Relaxed point defects in HfSiO4 (I41/amd)

Each is one defect in a periodic cell, named by the atoms that it adds and removes. Nearby atoms may have rearranged, and its site needn't be the most stable one. Unless it was free, the lattice is the bulk crystal's, which may come from another functional.

One interstitial Ni atom (Hf42NiO168Si42), relaxed in r2SCAN:
253
Lattice="-13.1638 0 5.9715 -6.5819 -13.1638 0 3.2909 3.2909 14.9288" pbc="T T T"
O -4.506 -8.223 0.324
Si -3.293 -4.93 0.744
O -6.791 -12.732 1.144
O -6.577 -10.293 1.146
O -9.864 -12.733 1.816
O -3.292 -6.147 1.824
O -3.295 -3.715 1.826
Si -6.582 -4.931 2.239
Hf -3.299 -1.641 2.237
Si -6.518 -11.486 2.262
O -1.223 -1.67 2.647
O -7.796 -8.222 2.652
O -5.365 -8.225 2.66
O -5.369 -1.64 2.655
O -11.936 -11.52 3.316
O -7.773 -11.505 3.322
O -7.799 -4.93 3.318
O -5.365 -4.928 3.318
O -5.382 -11.322 3.454
Hf -9.853 -11.514 3.725
Si -6.585 -8.214 3.738
Hf -9.871 -4.938 3.729
Hf -3.294 -4.93 3.732
Si -6.585 -1.641 3.734
O -9.868 -9.442 4.144
O -9.874 -7.01 4.147
O -3.293 -7 4.147
O -9.861 -2.862 4.136
O -3.294 -2.858 4.144
O -3.286 -0.426 4.139
O -13.164 -9.446 4.808
O -6.616 -9.408 4.845
O -13.164 -7.016 4.808
O -6.581 -6.991 4.809
O -6.582 -2.858 4.812
O -6.586 -0.427 4.815
O 0.019 -0.427 4.79
Hf -13.17 -11.517 5.225
Hf -6.584 -11.497 5.236
Si -9.875 -8.228 5.226
Hf -13.168 -4.955 5.218
Hf -6.581 -4.931 5.225
Si -9.863 -1.655 5.224
Si -3.288 -1.64 5.222
O -17.639 -11.307 5.509
O -15.246 -11.499 5.635
O -11.094 -11.52 5.637
O -8.663 -11.516 5.634
O -11.092 -4.938 5.642
O -8.658 -4.941 5.637
O -4.508 -4.927 5.638
O -2.075 -4.932 5.638
O -15.238 -8.222 6.304
O -11.094 -8.235 6.302
O -8.664 -8.22 6.312
O -4.509 -8.219 6.308
O -11.088 -1.727 6.305
O -8.655 -1.661 6.313
O -4.506 -1.64 6.301
O -2.072 -1.636 6.301
Si -16.494 -11.46 6.69
Si -9.878 -11.519 6.714
Hf -13.166 -8.239 6.716
Hf -6.589 -8.218 6.718
Si -9.872 -4.954 6.717
Si -3.291 -4.93 6.717
Hf -13.22 -1.719 6.69
Hf -6.576 -1.642 6.719
O -13.168 -10.305 7.133
O -6.584 -10.298 7.14
O -13.164 -6.173 7.132
O -6.585 -6.146 7.131
O -13.189 -3.759 7.114
O -6.582 -3.716 7.132
O -6.586 0.427 7.137
O 0 0.429 7.132
Ni -11.545 0.17 7.409
O -16.451 -10.282 7.814
O -9.873 -10.304 7.797
O -9.878 -6.168 7.798
O -3.292 -6.146 7.797
O -9.851 -3.751 7.812
O -3.288 -3.714 7.796
O -9.723 0.445 7.799
O -3.29 0.43 7.796
Si -13.165 -11.519 8.214
Hf -16.456 -8.218 8.214
Hf -9.877 -8.236 8.21
Hf -3.294 -8.221 8.208
Si -13.167 -4.959 8.213
Si -6.582 -4.932 8.212
Hf -9.832 -1.712 8.239
Hf -3.283 -1.642 8.209
Si 0 1.644 8.213
O -14.382 -8.226 8.625
O -11.949 -8.235 8.625
O -7.802 -8.224 8.626
O -5.37 -8.222 8.622
O -11.951 -1.758 8.631
O -7.778 -1.657 8.632
O -5.352 -1.643 8.625
O -1.212 -1.641 8.62
O -14.371 -11.507 9.305
O -11.944 -11.518 9.29
O -14.382 -4.945 9.292
O -11.948 -4.94 9.288
O -7.797 -4.94 9.294
O -5.365 -4.931 9.289
O -1.217 1.645 9.292
O 1.218 1.644 9.29
Hf -16.44 -11.492 9.74
Si -13.165 -8.229 9.705
Si -6.584 -8.225 9.703
Hf -9.872 -4.952 9.71
Hf -3.289 -4.931 9.701
Si -13.175 -1.665 9.705
Si -6.563 -1.646 9.709
Si 0.004 -1.64 9.699
Hf -3.29 1.645 9.701
O -16.436 -9.43 10.132
O -9.873 -9.447 10.118
O -9.875 -7.015 10.119
O -3.299 -7.006 10.107
O -9.851 -2.868 10.128
O -3.286 -2.857 10.115
O -9.89 -0.432 10.109
O -3.287 -0.426 10.116
O -13.165 -9.442 10.788
O -6.583 -9.442 10.781
O -13.164 -7.012 10.784
O -6.583 -7.009 10.783
O -13.183 -2.867 10.798
O -6.572 -2.861 10.788
O -6.572 -0.427 10.785
O 0.003 -0.425 10.779
Hf -13.157 -11.515 11.198
Si -16.453 -8.211 11.204
Si -9.876 -8.232 11.198
Si -3.299 -8.225 11.181
Hf -13.166 -4.94 11.202
Hf -6.58 -4.935 11.198
Si -9.871 -1.64 11.2
Si -3.289 -1.642 11.196
Hf -0.004 1.649 11.192
O -17.663 -11.525 11.642
O -15.234 -11.517 11.616
O -11.089 -4.937 11.609
O -8.656 -4.942 11.61
O -4.508 -4.925 11.603
O -2.073 -4.93 11.606
O -4.507 1.647 11.608
O -2.076 1.649 11.609
O 2.072 1.653 11.607
O -15.238 -8.213 12.283
O -11.092 -8.228 12.276
O -8.66 -8.227 12.277
O -4.509 -8.221 12.271
O -11.087 -1.649 12.278
O -8.653 -1.633 12.277
O -4.505 -1.641 12.275
O -2.074 -1.64 12.275
Hf -13.165 -8.226 12.691
Hf -6.588 -8.221 12.687
Si -9.872 -4.937 12.689
Si -3.292 -4.922 12.682
Hf -13.162 -1.642 12.687
Hf -6.578 -1.642 12.693
Hf -0.002 -1.64 12.685
Si -9.862 1.645 12.706
Si -3.292 1.649 12.689
O -13.164 -10.3 13.105
O -6.591 -10.297 13.1
O -13.163 -6.151 13.102
O -6.583 -6.146 13.099
O -13.16 -3.717 13.104
O -6.582 -3.715 13.103
O -6.582 0.432 13.105
O -0.014 0.433 13.094
O -16.444 -10.298 13.776
O -9.878 -10.298 13.768
O -9.875 -6.152 13.769
O -3.309 -6.14 13.757
O -9.868 -3.719 13.767
O -3.289 -3.711 13.767
O -9.859 0.427 13.782
O -3.295 0.432 13.768
Hf -9.874 -8.226 14.184
Hf -3.304 -8.206 14.154
Si -13.162 -4.934 14.181
Si -6.58 -4.932 14.181
Hf -9.869 -1.647 14.187
Hf -3.291 -1.64 14.182
Si -6.584 1.648 14.185
Si -0.025 1.647 14.174
O -14.382 -8.227 14.595
O -11.948 -8.227 14.593
O -7.802 -8.224 14.595
O -5.378 -8.204 14.572
O -11.942 -1.642 14.594
O -7.796 -1.646 14.596
O -5.364 -1.642 14.596
O -1.219 -1.635 14.595
O -14.379 -4.934 15.26
O -11.945 -4.933 15.26
O -7.795 -4.935 15.262
O -5.364 -4.929 15.261
O -7.799 1.648 15.266
O -5.368 1.647 15.264
O 1.188 1.628 15.254
O -1.234 1.651 15.259
Si -13.165 -8.228 15.672
Si -6.579 -8.221 15.669
Hf -9.869 -4.936 15.674
Hf -3.289 -4.933 15.674
Si -6.58 -1.643 15.676
Hf -9.873 1.645 15.676
Hf -3.3 1.65 15.675
O -16.469 -9.443 16.079
O -9.872 -9.441 16.087
O -9.869 -7.009 16.087
O -9.866 -2.862 16.085
O -3.288 -2.857 16.088
O -9.873 -0.429 16.093
O -3.294 -0.423 16.089
O -13.162 -7.007 16.746
O -13.162 -9.444 16.752
O -6.572 -7.008 16.752
O -13.163 -2.855 16.751
O -6.58 -2.859 16.756
O -6.584 -0.426 16.753
Si -9.862 -8.225 17.168
Hf -13.158 -4.926 17.165
Hf -6.577 -4.936 17.167
Si -9.872 -1.648 17.167
Hf -6.583 1.65 17.169
O -11.08 -4.927 17.57
O -8.65 -4.939 17.581
O -8.658 1.641 17.58
O -4.511 1.654 17.584
O -15.244 -8.234 18.219
O -11.078 -8.225 18.248
O -11.09 -1.653 18.245
O -8.656 -1.648 18.249
Hf -13.156 -8.201 18.644
Si -9.87 -4.94 18.656
Si -9.875 1.648 18.656
O -13.124 -6.113 19.038
O -13.167 -3.699 19.074
O -6.599 2.871 19.095
O -9.895 0.42 19.728
O -9.862 2.858 19.74
Si -13.158 -4.922 20.146
O -11.951 -1.645 20.563
